Relaxed structures: Pm-3m CsAu(110) on Cmcm AgCuS(110)

4 cells of CsAu(110) on 3 of AgCuS(110), with [001] along [001]; the film is strained by −1.9% and −3.6% in the plane and +1.9% along its normal. The learned potential PET-MAD placed the film on the substrate, for up to three pairs of terminations. DFT then relaxed up to 6 Å on each side of the interface, with the rest of the substrate held and the rest of the film rigid, and the same atoms of each slab alone.

The interface (42 Ag, 32 Au, 32 Cs, 42 Cu and 42 S atoms), relaxed in r2SCAN+rVV10:
190
Lattice="0 8.1124 0 -11.6779 0 0 0 0 60.48" pbc="T T F"
Cu -10.643 6.071 7.016
Cu -6.751 6.071 7.016
Cu -2.858 6.071 7.016
S -8.697 6.085 7.728
S -4.804 6.085 7.728
S -0.912 6.085 7.728
Ag -11.603 0.081 8.515
Ag -7.71 0.081 8.515
Ag -3.818 0.081 8.515
Ag -11.601 3.973 8.518
Ag -7.709 3.973 8.518
Ag -3.816 3.973 8.518
S -10.273 2.026 9.055
S -6.38 2.026 9.055
S -2.487 2.026 9.055
Cu -8.852 6.08 10.013
Cu -4.96 6.08 10.013
Cu -1.067 6.08 10.013
Cu -8.316 2.025 10.268
Cu -4.424 2.025 10.268
Cu -0.531 2.025 10.268
S -10.777 6.085 11.131
S -6.884 6.085 11.131
S -2.992 6.085 11.131
Ag -9.611 0.04 11.774
Ag -5.718 0.04 11.774
Ag -1.826 0.04 11.774
Ag -9.606 4.019 11.777
Ag -5.713 4.019 11.777
Ag -1.821 4.019 11.777
S -8.349 2.028 12.505
S -4.457 2.028 12.505
S -0.564 2.028 12.505
Cu -10.756 6.084 13.375
Cu -6.864 6.084 13.375
Cu -2.971 6.084 13.375
Cu -10.28 2.028 13.654
Cu -6.387 2.028 13.654
Cu -2.494 2.028 13.654
S -8.794 6.084 14.524
S -4.901 6.084 14.524
S -1.009 6.084 14.524
Ag -11.512 0 15.212
Ag -7.619 0 15.212
Ag -3.727 0 15.212
Ag -11.512 4.056 15.212
Ag -7.619 4.056 15.212
Ag -3.727 4.056 15.212
S -10.337 2.028 15.9
S -6.445 2.028 15.9
S -2.552 2.028 15.9
Cu -8.851 6.084 16.77
Cu -4.959 6.084 16.77
Cu -1.066 6.084 16.77
Cu -8.375 2.028 17.049
Cu -4.482 2.028 17.049
Cu -0.59 2.028 17.049
S -10.782 6.084 17.919
S -6.889 6.084 17.919
S -2.997 6.084 17.919
Ag -9.607 0 18.607
Ag -5.714 0 18.607
Ag -1.822 0 18.607
Ag -9.607 4.056 18.607
Ag -5.714 4.056 18.607
Ag -1.822 4.056 18.607
S -8.432 2.028 19.295
S -4.54 2.028 19.295
S -0.647 2.028 19.295
Cu -10.839 6.084 20.165
Cu -6.947 6.084 20.165
Cu -3.054 6.084 20.165
Cu -10.363 2.028 20.444
Cu -6.47 2.028 20.444
Cu -2.577 2.028 20.444
S -8.877 6.084 21.314
S -4.984 6.084 21.314
S -1.092 6.084 21.314
Ag -11.595 0 22.002
Ag -7.702 0 22.002
Ag -3.81 0 22.002
Ag -11.595 4.056 22.002
Ag -7.702 4.056 22.002
Ag -3.81 4.056 22.002
S -10.42 2.028 22.69
S -6.528 2.028 22.69
S -2.635 2.028 22.69
Cu -8.934 6.084 23.56
Cu -5.042 6.084 23.56
Cu -1.149 6.084 23.56
Cu -8.458 2.028 23.839
Cu -4.565 2.028 23.839
Cu -0.673 2.028 23.839
S -10.865 6.084 24.709
S -6.972 6.084 24.709
S -3.08 6.084 24.709
Ag -6.191 3.818 25.174
Ag -1.846 0.011 25.375
Ag -9.561 4.091 25.496
Ag -1.7 4.175 25.532
Ag -9.608 8.035 25.503
Ag -5.61 7.916 25.702
S -4.527 2 26.027
S -8.385 1.967 26.053
S -0.572 1.995 26.05
Cu -7.036 5.904 26.997
Cu -11.012 6.049 26.962
Cu -3.002 6.275 26.979
Cu -2.418 2.146 27.237
Cu -10.247 1.951 27.291
Cu -6.334 1.979 27.352
Ag -4.44 4.046 27.526
S -8.987 5.622 28.118
S -5.056 6.304 28.156
Ag -0.481 3.907 28.279
S -1.147 6.25 28.255
Ag -8.357 7.977 28.437
Ag -3.932 0.286 28.498
Cu -8.031 3.752 28.71
Ag -11.599 0.052 29.088
S -7.211 1.832 29.388
S -10.646 2.29 29.444
S -3.011 2.38 29.381
Cu -5.192 2.598 29.749
Ag -6.729 6.004 30.025
Cu -0.992 2.2 30.413
Cs -2.97 5.387 31.105
Cs -10.323 5.21 31.399
Au -6.104 3.941 31.774
Au -0.71 0.025 31.888
Cs -4.25 0.688 32.188
Cs -9.022 1.444 32.23
Au -7.29 6.496 32.568
Au -1.398 2.741 32.822
Au -8.855 6.54 34.818
Au -3.052 2.507 35.061
Au -8.993 3.629 35.088
Cs -5.63 4.978 35.173
Cs -0.533 5.183 35.165
Au -3.158 7.592 35.224
Cs -11.559 0.966 35.311
Cs -6.388 1.044 35.331
Cs -8.996 1.066 38.266
Cs -3.157 1.066 38.266
Au -6.077 3.094 38.266
Au -0.238 3.094 38.266
Cs -8.996 5.122 38.266
Cs -3.157 5.122 38.266
Au -6.077 7.15 38.266
Au -0.238 7.15 38.266
Cs -6.077 1.066 41.298
Cs -0.238 1.066 41.298
Au -8.996 3.094 41.298
Au -3.157 3.094 41.298
Cs -6.077 5.122 41.298
Cs -0.238 5.122 41.298
Au -8.996 7.15 41.298
Au -3.157 7.15 41.298
Cs -8.996 1.066 44.33
Cs -3.157 1.066 44.33
Au -6.077 3.094 44.33
Au -0.238 3.094 44.33
Cs -8.996 5.122 44.33
Cs -3.157 5.122 44.33
Au -6.077 7.15 44.33
Au -0.238 7.15 44.33
Cs -6.077 1.066 47.362
Cs -0.238 1.066 47.362
Au -8.996 3.094 47.362
Au -3.157 3.094 47.362
Cs -6.077 5.122 47.362
Cs -0.238 5.122 47.362
Au -8.996 7.15 47.362
Au -3.157 7.15 47.362
Cs -8.997 1.06 50.337
Cs -3.158 1.06 50.337
Cs -8.997 5.116 50.337
Cs -3.158 5.116 50.337
Au -6.073 3.092 50.425
Au -0.234 3.092 50.425
Au -6.073 7.148 50.425
Au -0.234 7.148 50.425
Au -9.001 3.09 53.263
Au -3.162 3.09 53.263
Au -9.001 7.146 53.263
Au -3.162 7.146 53.263
Cs -6.078 1.06 53.449
Cs -0.239 1.06 53.449
Cs -6.078 5.116 53.449
Cs -0.239 5.116 53.449

The strained slab of Pm-3m CsAu(110) alone (32 Au and 32 Cs atoms), relaxed in r2SCAN+rVV10:
64
Lattice="0 8.1124 0 -11.6779 0 0 0 0 35.84" pbc="T T F"
Cs -4.233 1.072 7.144
Cs -10.074 5.132 7.144
Cs -9.312 1.075 7.56
Cs -3.475 5.131 7.562
Au -1.021 2.562 7.869
Au -6.858 3.646 7.869
Au -6.86 6.619 7.87
Au -1.021 7.7 7.873
Au -3.052 2.591 10.196
Au -8.89 3.619 10.192
Au -8.892 6.647 10.195
Au -3.05 7.676 10.196
Cs -6.327 1.075 10.549
Cs -0.486 5.131 10.551
Cs -11.572 1.077 10.755
Cs -5.734 5.133 10.755
Cs -8.995 1.076 13.597
Cs -3.155 1.076 13.597
Au -6.075 3.104 13.597
Au -0.236 3.104 13.597
Cs -8.995 5.132 13.597
Cs -3.155 5.132 13.597
Au -6.075 7.16 13.597
Au -0.236 7.16 13.597
Cs -6.075 1.076 16.629
Cs -0.236 1.076 16.629
Au -8.995 3.104 16.629
Au -3.155 3.104 16.629
Cs -6.075 5.132 16.629
Cs -0.236 5.132 16.629
Au -8.995 7.16 16.629
Au -3.155 7.16 16.629
Cs -8.995 1.076 19.661
Cs -3.155 1.076 19.661
Au -6.075 3.104 19.661
Au -0.236 3.104 19.661
Cs -8.995 5.132 19.661
Cs -3.155 5.132 19.661
Au -6.075 7.16 19.661
Au -0.236 7.16 19.661
Cs -6.075 1.076 22.693
Cs -0.236 1.076 22.693
Au -8.995 3.104 22.693
Au -3.155 3.104 22.693
Cs -6.075 5.132 22.693
Cs -0.236 5.132 22.693
Au -8.995 7.16 22.693
Au -3.155 7.16 22.693
Cs -8.995 1.069 25.668
Cs -3.156 1.069 25.668
Cs -8.995 5.126 25.668
Cs -3.156 5.126 25.668
Au -6.072 3.102 25.756
Au -0.233 3.102 25.756
Au -6.072 7.158 25.756
Au -0.233 7.158 25.756
Au -8.999 3.1 28.593
Au -3.16 3.1 28.593
Au -8.999 7.156 28.593
Au -3.16 7.156 28.593
Cs -6.076 1.07 28.779
Cs -0.237 1.07 28.779
Cs -6.076 5.126 28.779
Cs -0.237 5.126 28.779
